Relaxed structures: Im-3m Cr(110) on F-43m ZnTe(110)

2 cells of Cr(110) on 1 of ZnTe(110), with [1-10] along [1-10]; the film is strained by +3.1% and +3.1% in the plane and −3.4% along its normal. The learned potential PET-MAD placed the film on the substrate, for up to three pairs of terminations. DFT then relaxed up to 6 Å on each side of the interface, with the rest of the substrate held and the rest of the film rigid, and the same atoms of each slab alone.

The interface (Cr24Te9Zn9), relaxed in r2SCAN+rVV10:
42
Lattice="4.303 0 0 0 6.0853 0 0 0 43.2" pbc="T T F"
Te 2.148 4.4 6.744
Zn 4.298 5.62 7.472
Zn 2.15 3.059 9.004
Te 4.3 1.528 9.109
Te 2.152 4.547 11.213
Zn 0.001 6.075 11.256
Te 0 1.521 13.379
Zn 2.151 3.043 13.379
Zn 0 0 15.53
Te 2.151 4.564 15.53
Te 0 1.521 17.682
Zn 2.151 3.043 17.682
Te 2.15 4.578 19.811
Zn 4.302 6.079 19.817
Zn 2.152 2.993 21.889
Te 0 1.513 21.955
Te 2.149 4.5 24.109
Zn 4.3 0.385 24.306
Cr 4.301 4.642 26.245
Cr 2.15 0.192 26.289
Cr 2.15 3.111 26.388
Cr 4.301 1.654 26.463
Cr 4.301 0.11 28.392
Cr 2.15 1.636 28.436
Cr 4.301 3.17 28.427
Cr 2.15 4.682 28.379
Cr 2.15 0.117 30.468
Cr 4.301 1.639 30.48
Cr 2.15 3.164 30.476
Cr 4.301 4.685 30.464
Cr 4.301 0.12 32.544
Cr 2.15 1.641 32.544
Cr 4.301 3.163 32.544
Cr 2.15 4.684 32.544
Cr 2.15 0.12 34.559
Cr 4.301 1.641 34.559
Cr 2.15 3.163 34.559
Cr 4.301 4.684 34.559
Cr 4.301 0.12 36.574
Cr 2.15 1.641 36.574
Cr 4.301 3.163 36.574
Cr 2.15 4.684 36.574

The strained slab of Im-3m Cr(110) alone (Cr24), relaxed in r2SCAN+rVV10:
24
Lattice="4.303 0 0 0 6.0853 0 0 0 24" pbc="T T F"
Cr 2.15 0.129 6.872
Cr 4.302 1.65 6.872
Cr 2.15 3.171 6.872
Cr 4.302 4.693 6.872
Cr 4.302 0.129 8.911
Cr 2.15 1.65 8.911
Cr 4.302 3.171 8.911
Cr 2.15 4.693 8.911
Cr 2.15 0.129 10.957
Cr 4.302 1.65 10.957
Cr 2.15 3.171 10.957
Cr 4.302 4.693 10.957
Cr 4.302 0.129 13.008
Cr 2.15 1.65 13.008
Cr 4.302 3.171 13.008
Cr 2.15 4.693 13.008
Cr 2.15 0.129 15.023
Cr 4.302 1.65 15.023
Cr 2.15 3.171 15.023
Cr 4.302 4.693 15.023
Cr 4.302 0.129 17.038
Cr 2.15 1.65 17.038
Cr 4.302 3.171 17.038
Cr 2.15 4.693 17.038
